Relaxed structures: TaTi on amorphous HfO2

The learned potential PET-MAD made the oxide and the electrode by melting and quenching. DFT then relaxed the atoms toward forces of 0.1 eV/Å.

A periodic stack of oxide and electrode (Hf42O84Ta34Ti34), relaxed in r2SCAN:
194
Lattice="10.5 0 0 0 10.5 0 0 0 25.8045" pbc="T T T"
Hf 7.164 6.929 0.018
Hf 6.262 3.797 0.052
O 8.012 5.101 0.065
O 3.053 1.121 0.235
Hf 0.103 8.097 0.336
Hf 1.14 0.807 0.36
Hf 7.931 0.894 0.676
O 9.831 1.566 0.912
O 5.969 1.809 0.864
O 0.195 4.271 0.996
O 1.437 9.414 1.101
O 9.209 9.524 1.094
O 1.636 6.863 1.156
O 4.229 9.377 1.586
O 2.777 3.86 1.662
O 6.199 4.398 2.027
O 6.986 10.008 2.026
O 7.171 7.152 2.078
O 9.784 7.246 2.055
O 7.937 2.341 2.257
Hf 2.632 8.335 2.434
Hf 9.836 2.821 2.534
Hf 0.55 5.669 2.491
O 1.142 1.433 2.667
Hf 8.412 8.659 2.762
O 4.241 1.252 2.965
Hf 5.935 2.56 2.99
O 9.185 4.754 3.012
Hf 2.755 2.673 3.219
Hf 5.401 10.039 3.273
Hf 7.363 5.516 3.389
O 1.071 4 3.748
O 1.65 6.876 3.721
O 4.287 8.411 3.838
O 1.737 9.415 3.846
O 4.347 3.528 4.151
O 6.508 1.129 4.257
O 9.537 1.76 4.276
O 9.651 9.287 4.396
Hf 0.604 0.474 4.504
O 7.012 3.762 4.536
O 6.773 8.843 4.452
O 5.798 5.93 4.765
O 8.404 6.734 4.837
O 1.845 1.961 5.227
Hf 1.122 7.926 5.391
Hf 5.154 7.671 5.544
Hf 7.957 2.197 5.593
Hf 1.093 3.921 5.865
Hf 5.136 4.288 5.885
O 3.087 7.743 5.942
Hf 8.253 8.854 5.942
O 9.51 4.032 6.029
O 1.133 5.999 6.229
O 7.991 0.314 6.305
O 1.333 9.863 6.354
O 3.104 4.286 6.615
Hf 8.157 5.495 6.62
O 5.956 2.501 6.654
O 9.996 7.974 6.888
O 6.845 7.551 7.026
Ti 3.074 6.204 7.243
Ti 3.115 9.309 7.232
Ta 1.363 1.335 7.381
Ta 4.969 1.126 7.85
Ti 9.736 3.232 7.992
Ti 0.283 6.418 8.038
Ta 8.711 0.623 8.227
Ti 6.79 3.441 8.358
Ta 5.469 8.855 8.431
Ta 0.446 9.364 8.42
Ta 2.72 3.352 8.548
Ti 6.019 6.186 8.564
Ta 8.298 8.123 8.674
Ti 2.455 7.662 9.497
Ta 3.119 0.315 9.627
Ta 8.64 5.33 9.554
Ta 0.448 1.573 9.978
Ta 6.259 0.21 10.328
Ta 4.874 2.66 10.27
Ti 0.903 4.813 10.315
Ti 3.992 5.422 10.314
Ti 8.245 2.394 10.465
Ta 10.388 7.431 10.572
Ti 8.997 10.02 10.767
Ti 7.311 7.562 11.096
Ta 4.417 8.568 11.117
Ta 6.686 4.563 11.322
Ta 2.351 2.87 11.571
Ti 1.617 9.5 11.586
Ti 2.28 6.602 12.255
Ti 3.969 0.665 12.385
Ti 9.465 5.957 12.521
Ti 9.594 3.538 12.731
Ta 4.269 4.235 12.816
Ti 0.456 1.276 12.861
Ta 9.74 8.91 12.913
Ta 5.443 6.704 13.041
Ta 6.449 9.485 12.991
Ta 8.368 1.057 13.103
Ti 6.054 2.194 13.472
Ta 3.539 8.569 13.804
Ta 7.249 4.808 13.992
Ti 1.399 4.562 14.15
Ta 3.06 2.372 14.534
Ti 8.101 7.547 14.524
Ti 1.867 10.36 14.7
Ti 0.862 7.728 14.78
Ti 4.679 0.21 15.213
Ti 3.388 6.169 15.182
Ti 9.624 5.327 15.268
Ta 9.645 10.196 15.301
Ta 0.409 2.171 15.584
Ti 8.117 2.733 15.639
Ti 5.025 3.992 15.566
Ta 7.158 10.336 15.744
Ta 5.694 7.82 15.852
Ti 7.344 5.712 16.716
Ta 2.947 8.566 16.695
Ta 2.351 4.126 16.867
Ti 2.883 1.208 17.127
Ti 5.843 1.95 17.203
Ta 0.98 6.393 17.25
Ta 8.988 8.066 17.198
Ta 0.752 10.047 17.392
Ti 10.003 3.765 17.472
Ti 8.644 0.873 17.729
Ta 5.494 9.727 17.805
Ti 4.53 6.226 17.906
O 6.41 5.313 18.414
O 3.052 2.04 18.942
O 5.905 2.727 19.044
O 0.727 6.276 19.246
Hf 7.057 7.238 19.34
O 9.581 3.841 19.372
Hf 7.58 3.906 19.511
O 8.958 8.224 19.459
O 8.069 0.773 19.58
Hf 3.983 3.629 19.581
O 0.266 10.3 19.598
O 4.885 6.83 19.732
Hf 0.655 8.171 19.741
O 6.212 9.118 19.708
O 4.249 0.056 20.227
Hf 2.129 0.674 20.175
Hf 0.85 4.424 20.18
Hf 6.034 1.03 20.297
O 7.474 5.671 20.684
Hf 4.293 8.512 20.657
O 2.331 9 20.653
O 2.791 4.665 20.821
O 1.138 2.424 20.945
Hf 8.97 9.986 20.929
O 4.713 2.493 21.267
O 7.436 2.986 21.311
O 0.528 5.758 21.791
O 0.158 8.581 21.757
O 7.112 0.266 21.941
O 2.266 0.495 22.244
O 9.664 0.765 22.247
O 8.305 8.411 22.211
O 3.009 7.362 22.422
O 5.189 8.688 22.419
Hf 6.812 5.183 22.54
Hf 2.334 5.439 22.747
O 4.777 5.398 22.673
Hf 0.882 1.849 23.015
Hf 9.759 7.074 23.03
Hf 1.893 9.102 23.006
Hf 8.002 1.889 23.134
O 9.68 2.978 23.233
O 2.558 3.361 23.237
Hf 4.498 2.657 23.289
O 8.698 5.344 23.326
Hf 6.881 9.194 23.38
O 6.41 3.429 23.586
O 6.673 6.958 23.573
O 5.035 0.873 23.904
Hf 4.571 7.102 24.006
O 0.767 7.841 24.17
O 0.872 0.068 24.306
O 0.772 5.119 24.296
O 7.774 0.226 24.489
O 3.368 8.965 24.489
O 3.087 5.852 24.634
Hf 9.635 4.147 24.931
O 8.908 7.603 24.926
O 1.004 2.599 25.028
O 8.038 2.653 25.192
O 4.326 3.486 25.179
O 5.929 8.668 25.178
Hf 2.375 4.128 25.526
O 5.536 5.863 25.523
Hf 4.413 10.313 25.554

A periodic stack of oxide and electrode (Hf42O84Ta34Ti34), relaxed in r2SCAN:
194
Lattice="10.5 0 0 0 10.5 0 0 0 25.5549" pbc="T T T"
O 6.276 5.03 0.008
Hf 8.176 5.757 0.047
O 9.504 0.575 0.201
Hf 2.733 2.268 0.227
O 1.314 6.197 0.296
Hf 6.537 3.02 0.741
O 8.445 3.629 0.739
Hf 5.179 0.107 0.923
O 4.092 8.854 0.958
Hf 5.654 7.322 1.147
O 4.598 2.222 1.255
O 3.866 6.345 1.319
O 9.407 8.563 1.277
O 1.505 8.73 1.259
O 6.758 9.234 1.292
O 9.647 5.729 1.376
Hf 0.089 10.276 1.718
O 2.358 0.712 1.757
Hf 10.387 3.894 1.789
O 2.052 3.36 1.954
O 7.431 6.579 2.012
Hf 3.861 4.501 2.123
Hf 0.382 7.136 2.161
O 5.871 4.39 2.34
O 10.434 1.891 2.504
O 6.866 1.942 2.662
O 8.828 10.396 2.814
O 4.898 10.45 2.875
Hf 7.883 8.523 3.003
Hf 2.99 9.359 2.981
O 5.526 7.78 3.147
O 0.628 5.208 3.306
O 2.045 7.538 3.326
Hf 1.964 1.838 3.477
O 8.914 3.838 3.5
Hf 7.306 5.133 3.588
O 1.08 10.127 3.627
Hf 8.633 1.683 3.726
O 3.847 2.976 3.725
O 9.752 7.96 3.749
O 3.721 5.493 3.828
Hf 5.307 1.563 4.036
O 3.295 0.64 4.425
O 7.02 9.453 4.583
O 7.306 6.787 4.753
O 6.287 4.073 4.945
O 0.813 2.402 5.011
O 3.584 8.601 4.953
Hf 2.622 6.732 5.087
O 7.066 1.621 5.191
Hf 0.069 4.297 5.18
Hf 5.57 8.129 5.213
O 9.364 0.451 5.294
Hf 0.067 9.21 5.39
Hf 4.304 4.25 5.457
O 2.149 4.65 5.665
O 0.852 7.36 5.942
O 4.563 2.216 6.051
O 8.764 4.909 6.055
O 4.438 6.271 6.105
O 1.487 10.369 6.333
Ti 7.601 3.212 6.394
O 5.374 10.124 6.439
Hf 7.571 10.471 6.407
Hf 3.463 0.454 6.512
O 8.849 8.713 6.505
Ti 10.263 1.672 6.672
Hf 8.156 6.738 6.838
O 6.437 7.836 7.057
Ta 2.064 4.204 7.71
Ti 0.88 7.015 7.899
Ti 4.975 2.789 8.017
Ta 9.755 4.322 8.04
Ta 4.215 5.725 8.172
Ta 1.268 10.123 8.387
Ti 5.427 10.182 8.546
Ta 9.329 9.257 8.57
Ta 8.29 1.847 8.814
Ti 6.201 7.588 8.974
Ta 0.797 2.267 9.319
Ta 6.774 4.589 9.261
Ti 3.35 1.082 9.549
Ta 3.116 8.218 9.458
Ta 9.157 6.578 9.639
Ta 1.538 5.41 10.195
Ta 5.949 1.755 10.401
Ta 3.826 3.743 10.392
Ti 7.449 9.849 10.363
Ti 0.631 8.198 10.565
Ti 9.349 3.97 10.7
Ti 4.631 6.359 11.018
Ta 9.826 0.752 11.098
Ta 4.917 9.53 11.196
Ti 7.271 6.321 11.362
Ti 2 10.335 11.627
Ti 1.372 2.743 11.787
Ti 7.844 2.644 12.131
Ti 8.853 8.645 12.127
Ti 10.469 6.225 12.344
Ta 2.585 7.456 12.368
Ta 4.193 1.901 12.688
Ti 5.629 4.466 12.766
Ti 2.809 4.593 12.945
Ta 6.01 7.744 13.211
Ta 6.721 0.122 13.268
Ti 10.122 3.556 13.67
Ta 8.245 5.539 13.689
Ta 3.799 9.684 13.75
Ti 0.648 8.834 13.791
Ti 9.48 0.684 13.875
Ti 1.745 1.035 14.057
Ta 7.255 3.021 14.599
Ti 3.972 6.524 14.688
Ta 8.454 8.481 14.824
Ta 1.14 6.009 14.858
Ta 4.96 1.354 15.405
Ta 1.89 3.231 15.439
Ti 4.512 4.005 15.364
Ta 6.539 6.098 15.714
Ta 5.673 8.983 15.703
Ta 2.517 8.269 15.829
Ti 7.699 0.599 15.98
Ta 9.858 2.499 16.301
Ta 9.234 5.325 16.253
Ta 10.313 10.204 16.389
Ti 2.7 0.388 16.613
Ti 0.141 7.543 17.034
Ti 6.641 3.269 17.3
Ta 1.647 4.989 17.539
Ti 7.897 8.86 17.505
Ti 4.587 5.631 17.666
Ti 5.89 0.512 17.948
Ta 3.898 2.92 17.895
O 2.717 1.009 18.474
O 1.213 6.822 18.5
Ti 8.739 0.807 18.626
Ti 9.366 3.914 18.651
Hf 7.483 6.118 18.662
Hf 0.977 2.102 18.791
O 7.406 4.011 18.982
O 7.425 8.048 19.237
O 0.75 4.283 19.382
O 5.537 5.835 19.4
O 5.074 10.231 19.58
O 9.468 2.272 19.876
O 4.032 2.802 20.065
Hf 5.683 3.993 20.197
Hf 0.406 6.24 20.277
Hf 3.511 0.74 20.368
Hf 6.854 9.6 20.381
O 8.862 5.76 20.454
O 8.805 10.392 20.589
O 1.774 2.025 20.729
O 2.42 6.017 20.84
Hf 2.472 3.898 21.319
O 2.622 9.676 21.334
Hf 8.342 1.747 21.532
O 7.268 3.492 21.494
O 0.495 7.898 21.483
O 6.509 0.804 21.682
O 4.758 7.871 21.902
O 4.43 4.422 21.993
O 0.372 5.019 22.032
Hf 2.79 7.671 21.979
O 7.715 8.459 21.988
Hf 9.657 9.239 22.211
Hf 8.633 4.852 22.268
O 4.004 1.138 22.351
O 0.422 0.355 22.689
O 9.375 2.989 22.86
O 6.874 5.731 23.011
Hf 2.443 0.156 23.242
O 2.096 3.425 23.211
Hf 6.255 7.702 23.201
O 8.448 0.616 23.378
Hf 5.736 1.058 23.523
O 2.522 6.276 23.568
O 2.571 8.79 23.82
Hf 4.889 4.809 23.952
Hf 1.006 4.963 24.062
O 9.457 5.477 24.09
O 9.492 8.73 24.06
O 6.169 9.603 24.106
Hf 10.15 1.622 24.165
O 5.855 2.991 24.173
O 4.791 6.93 24.584
O 3.989 0.743 24.8
O 1.482 1.013 24.818
O 7.317 7.525 25.094
Hf 8.107 9.611 25.179
O 0.544 3.348 25.377
O 3.561 4.135 25.381
Hf 2.807 7.449 25.399
O 6.742 1.055 25.537

A periodic stack of oxide and electrode (Hf42O84Ta34Ti34), relaxed in r2SCAN:
194
Lattice="10.5 0 0 0 10.5 0 0 0 25.6148" pbc="T T T"
Hf 1.25 10.488 0.046
Hf 4.899 5.265 0.363
O 0.295 8.697 0.382
O 2.824 7.262 0.464
Hf 7.482 3.034 0.569
O 8.493 1.085 0.699
O 6.992 5.092 0.738
O 9.128 6.812 0.687
O 7.353 8.785 0.675
Hf 3.851 2.445 1.046
Hf 0.795 6.874 1.089
O 5.452 0.993 1.183
O 5.32 6.91 1.528
O 1.848 2.989 1.553
O 2.528 9.858 1.607
Hf 7.351 6.983 1.745
Hf 4.027 8.521 1.84
O 0.37 0.423 1.888
O 4.408 4.25 2.039
O 7.173 2.576 2.532
O 9.551 3.104 2.552
O 0.603 5.523 2.592
Hf 9.169 1.075 2.685
O 0.178 7.918 2.934
O 4.014 1.99 3.105
O 7.537 10.459 3.056
Hf 0.907 3.573 3.223
Hf 5.849 1.016 3.266
O 2.767 7.77 3.286
Hf 1.194 9.646 3.295
O 8.089 5.646 3.372
O 4.78 9.642 3.403
O 7.023 7.955 3.508
Hf 4.418 3.84 4.01
O 2.527 4.501 4.139
O 9.823 10.052 4.112
O 1.145 1.878 4.223
Hf 8.116 3.627 4.159
Hf 9.976 6.436 4.158
O 4.904 5.79 4.477
O 6.094 2.803 4.642
Hf 2.852 6.42 4.744
O 8.759 1.869 4.847
Hf 7.972 9.395 4.785
O 2.454 10.099 4.837
O 10.065 4.419 4.861
Hf 6.766 6.545 5.097
O 6.108 0.265 5.264
O 8.716 7.515 5.302
O 0.968 6.49 5.538
Hf 4.415 9.432 5.46
O 7.383 4.72 5.744
Hf 2.244 1.486 5.795
O 3.792 2.961 5.858
O 3.447 7.763 6.122
O 6.072 8.208 6.071
Hf 5.59 1.943 6.528
O 3.972 0.525 6.689
O 8.524 10.003 6.672
Hf 9.226 1.429 6.843
O 0.75 0.72 6.931
Ta 0.469 4.726 6.858
O 7.42 2.215 7.306
Ta 3.118 4.066 7.62
Ti 7.089 4.903 7.642
Ti 2.489 6.883 7.63
Ti 5.926 7.358 8.031
Ti 0.83 9.776 8.281
Ta 1.062 2.336 8.506
Ti 8.226 9.367 8.476
Ta 9.335 6.46 8.599
Ti 3.924 0.912 8.701
Ta 7.033 1.194 9.224
Ta 9.217 3.733 9.304
Ta 5.533 3.42 9.387
Ta 1.241 5.31 9.572
Ti 4.081 5.798 9.771
Ta 2.909 8.329 9.847
Ti 5.47 9.276 9.911
Ti 9.671 0.667 10.161
Ta 10.393 8.407 10.348
Ta 3.057 3.193 10.35
Ta 2.015 0.355 10.531
Ti 6.993 5.267 10.575
Ti 7.668 7.664 10.651
Ti 5.111 1.21 11.307
Ta 0.39 2.829 11.33
Ti 9.673 5.806 11.364
Ti 7.476 10.209 11.46
Ta 7.64 2.693 11.572
Ta 4.941 7.173 11.905
Ta 1.864 7.522 12.184
Ti 4.908 4.183 12.398
Ti 2.059 4.756 12.569
Ta 2.946 1.957 12.739
Ti 0.757 10.411 12.84
Ta 3.631 9.572 12.928
Ta 9.263 8.557 12.972
Ti 7.438 6.299 13.185
Ti 9.227 4.07 13.351
Ti 8.5 1.066 13.586
Ta 6.34 8.937 13.567
Ta 0.155 6.408 13.944
Ta 5.477 1.153 14.116
Ta 0.717 2.531 14.23
Ta 3.464 6.479 14.45
Ti 6.687 3.585 14.632
Ti 3.407 3.437 14.895
Ta 1.609 8.556 15.028
Ta 2.635 0.652 15.108
Ta 10.181 0.124 15.469
Ta 8.112 8.381 15.576
Ti 8.623 5.424 15.698
Ti 6.005 6.607 15.725
Ti 4.617 9.282 15.767
Ta 1.153 4.786 15.889
Ta 9.154 2.705 16.055
Ta 7.145 0.603 16.418
Ti 4.593 4.597 16.771
Ti 4.522 1.588 16.974
Ta 1.326 2.29 17.152
Ti 0.55 6.918 17.204
Ti 3.648 7.219 17.438
Ti 1.884 10.058 17.411
Ti 7.065 3.646 17.47
Ti 9.692 9.204 17.599
Ta 8.113 6.87 17.88
Ta 6.24 8.744 18.037
Ti 9.658 4.414 18.156
Ti 9.259 1.092 18.268
O 4.03 5.187 18.549
O 1.935 6.935 18.765
Hf 2.108 4.882 18.896
O 4.405 1.769 18.991
O 4.792 7.655 19.216
O 9.557 7.856 19.177
O 2.722 9.735 19.224
O 1.507 2.885 19.261
Hf 6.392 1.34 19.431
O 6.808 3.484 19.439
Hf 5.883 5.702 19.362
Hf 2.665 1.233 19.772
Hf 1.05 8.507 19.814
O 8.373 1.002 20.027
O 6.218 9.789 20.006
O 9.58 4.071 20.133
Hf 8.411 9.416 20.281
Hf 9.158 6.309 20.684
Hf 4.296 8.977 20.761
O 2.034 4.717 20.994
O 7.204 5.475 20.974
O 0.434 7.018 21.223
O 3.927 0.382 21.33
O 10.302 9.463 21.269
Hf 7.894 3.552 21.357
O 2.452 8.553 21.404
Hf 0.553 3.307 21.53
O 4.694 5.619 21.499
O 7.884 7.777 21.507
O 1.673 1.612 21.641
O 6.474 2.127 21.602
O 9.36 2.315 22.381
O 9.39 4.967 22.406
O 5.025 8.221 22.53
Hf 6.346 6.535 22.564
Hf 3.126 5.045 22.669
Hf 0.816 8.399 22.739
O 3.833 3.006 22.862
Hf 3.139 1.04 23.099
O 6.923 4.339 23.172
Hf 5.742 2.674 23.349
O 1.367 3.83 23.27
O 2.288 6.796 23.33
O 5.016 0.726 23.811
O 10.025 7.277 23.767
O 2.387 9.607 23.892
O 7.832 9.991 23.981
O 10.301 9.982 24.019
Hf 9.123 1.239 24.099
O 4.785 6.14 24.109
O 7.562 6.888 24.152
Hf 3.697 7.947 24.196
Hf 9.053 5.476 24.34
O 7.18 1.828 24.504
Hf 8.935 8.527 24.939
O 0.369 1.702 24.987
O 9.099 3.557 25.081
O 2.811 1.456 25.177
Hf 1.23 3.561 25.259
O 3.146 4.262 25.307
Hf 6.311 10.39 25.283
O 0.459 5.377 25.375
O 5.454 3.277 25.477
O 4.758 9.07 25.541

A periodic stack of oxide and electrode (Hf42O84Ta34Ti34), relaxed in r2SCAN:
194
Lattice="10.5 0 0 0 10.5 0 0 0 25.4341" pbc="T T T"
Hf 8.586 4.62 0.075
Hf 5.99 6.705 0.298
O 2.321 0.181 0.701
O 5.17 0.033 0.824
O 5.093 3.039 0.963
O 2.181 8.013 0.968
O 7.152 8.431 1.046
O 7.671 1.447 1.114
O 1.523 5.546 1.241
O 4.184 5.448 1.271
O 7.064 5.25 1.414
O 4.619 7.942 1.517
O 0.269 1.896 1.761
O 9.521 4.547 1.833
O 9.437 9.694 1.815
O 2.686 2.751 1.91
Hf 0.94 3.888 2.325
Hf 2.908 6.741 2.339
Hf 6 9.382 2.458
Hf 2.437 0.783 2.729
Hf 8.894 1.251 2.665
Hf 4.459 3.752 2.728
Hf 10.047 8.407 3.236
O 3.999 10.08 3.249
Hf 7.893 5.014 3.264
O 7.369 0.074 3.47
O 8.25 3.01 3.537
O 1.092 7.136 3.473
O 1.1 9.926 3.491
O 2.711 4.637 3.579
O 8.693 6.849 3.627
O 5.783 5.064 3.724
O 4.702 2.303 3.989
O 5.91 8.278 4.112
O 0.259 3.835 4.173
O 3.555 7.193 4.228
O 1.906 1.726 4.429
O 9.631 1.124 4.702
O 9.382 9.008 4.976
Hf 4.28 9.138 5.061
Hf 2.019 3.55 5.362
O 8.155 4.896 5.442
Hf 4.959 5.97 5.411
Hf 1.756 6.923 5.44
Hf 0.916 0.036 5.518
Hf 9.223 3.11 5.528
Hf 7.879 10.41 5.561
O 5.667 0.049 5.772
O 7.459 2.018 5.942
Hf 5.344 2.108 5.884
Hf 8.377 7.064 5.934
O 2.983 5.347 6.146
O 10.38 6.611 6.147
O 2.989 10.385 6.161
O 5.477 4.152 6.272
O 3.433 2.632 6.55
O 0.441 3.891 6.61
O 4.311 7.648 6.62
O 7.167 8.655 6.633
O 1.079 1.447 7.04
Ti 7.036 4.798 7.396
Ti 2.795 8.879 7.555
Ta 0.156 8.046 7.834
Ti 3.018 1.133 7.945
Ti 7.824 1.607 7.937
Ti 4.149 4.009 7.939
Ti 5.883 7.302 7.891
Ti 5.919 10.447 7.896
Ta 10.469 5.4 8.124
Ti 2.969 6.307 8.104
Ta 10.325 0.301 8.29
Ti 8.135 9.124 8.315
Ti 0.684 2.927 8.397
Ta 8.345 6.439 9.356
Ti 8.298 3.574 9.541
Ta 5.494 2.384 9.658
Ti 5.731 5.249 9.942
Ti 1.687 9.649 9.854
Ti 4.435 9.973 9.854
Ta 2.349 4.37 10.245
Ta 1.147 6.909 10.285
Ti 7.536 0.507 10.423
Ti 6.62 8.222 10.394
Ti 3.858 7.181 10.468
Ta 10.328 1.79 10.565
Ta 9.564 8.822 10.63
Ta 2.778 1.528 10.791
Ti 10.011 4.837 11.214
Ti 4.042 3.589 12.245
Ta 6.94 3.896 12.18
Ti 2.348 8.658 12.205
Ta 5.718 1.335 12.392
Ti 7.674 6.504 12.433
Ta 5.149 9.094 12.422
Ta 0.23 0.036 12.591
Ta 1.122 2.922 12.661
Ti 7.933 9.366 12.716
Ti 4.846 6.213 12.838
Ti 8.789 1.991 12.881
Ta 1.943 5.711 12.874
Ta 10.274 7.377 12.971
Ta 2.891 0.792 13.579
Ti 9.572 4.632 13.904
Ta 3.227 8.184 14.547
Ti 4.704 2.665 14.658
Ta 6.134 7.671 14.755
Ta 6.721 4.922 14.86
Ti 0.811 9.239 14.95
Ta 5.368 10.411 14.875
Ta 2.04 3.54 15.142
Ta 8.429 10.238 15.102
Ta 0.064 1.559 15.213
Ta 7.46 2.28 15.267
Ta 3.928 5.696 15.413
Ta 8.781 7.122 15.373
Ta 0.823 6.24 15.6
Ti 2.838 0.764 16.312
Ta 9.581 3.968 16.558
Ta 4.451 8.509 16.905
Ti 4.309 3.617 17.093
Ti 9.951 9.105 17.09
Ta 6.024 6.223 17.309
Ta 5.913 0.985 17.36
Ti 7.407 8.901 17.381
Ta 8.631 1.208 17.627
Ti 1.345 2.933 17.752
Ti 6.971 3.693 17.807
Ti 9.062 6.393 17.983
O 2.331 0.76 18.245
O 0.136 7.935 18.689
O 3.163 3.585 18.765
O 3.694 8.778 18.781
Hf 1.762 9.377 18.868
O 5.214 0.425 19.295
O 5.377 6.742 19.315
O 7.652 8.202 19.265
Hf 3.689 1.733 19.424
Hf 9.423 3.631 19.481
O 0.742 2.679 19.614
Hf 4.011 5.251 19.646
O 8.738 1.521 19.699
O 7.329 3.791 19.773
Hf 5.616 8.843 19.786
O 9.291 5.717 19.873
O 0.296 10.391 19.89
O 2.232 5.906 20.014
Hf 6.69 1.751 20.216
Hf 8.889 9.693 20.319
Hf 7.123 6.096 20.355
Hf 0.544 6.837 20.457
O 1.751 8.45 20.843
O 2.655 0.657 20.998
O 6.959 10.246 21.03
Hf 0.617 1.439 21.207
O 4.739 2.25 21.173
O 5.359 4.986 21.189
O 9.488 8.025 21.415
O 6.512 7.695 21.501
O 4.463 9.081 21.535
O 2.058 3.109 21.944
O 9.449 0.458 22.006
O 9.95 3.032 22.017
O 7.231 2.464 22.105
O 7.827 5.405 22.271
O 0.343 5.947 22.286
Hf 2.676 9.416 22.286
Hf 3.414 1.848 22.743
Hf 6.279 4.133 22.767
Hf 6.135 9.229 22.854
Hf 9.018 6.885 23.135
O 1.546 0.662 23.182
Hf 0.832 4.146 23.206
Hf 8.742 1.8 23.32
O 4.113 0.019 23.64
O 7.922 8.566 23.557
O 4.883 2.822 23.823
O 2.424 8.29 23.933
O 7.106 0.391 24.021
O 2.375 5.345 24.113
O 5.322 5.291 24.297
O 5.251 8.183 24.405
O 2.357 2.772 24.498
O 10.186 2.971 24.547
O 7.473 3.247 24.492
O 10.148 5.504 24.529
O 9.721 0.473 24.739
O 7.762 6.308 24.741
O 10.089 8.028 24.773
Hf 1.278 6.864 24.979
Hf 3.819 4.194 25.08
Hf 0.972 1.354 25.171
Hf 8.656 9.368 25.289
Hf 6.114 1.602 25.381
Hf 3.71 9.216 25.429
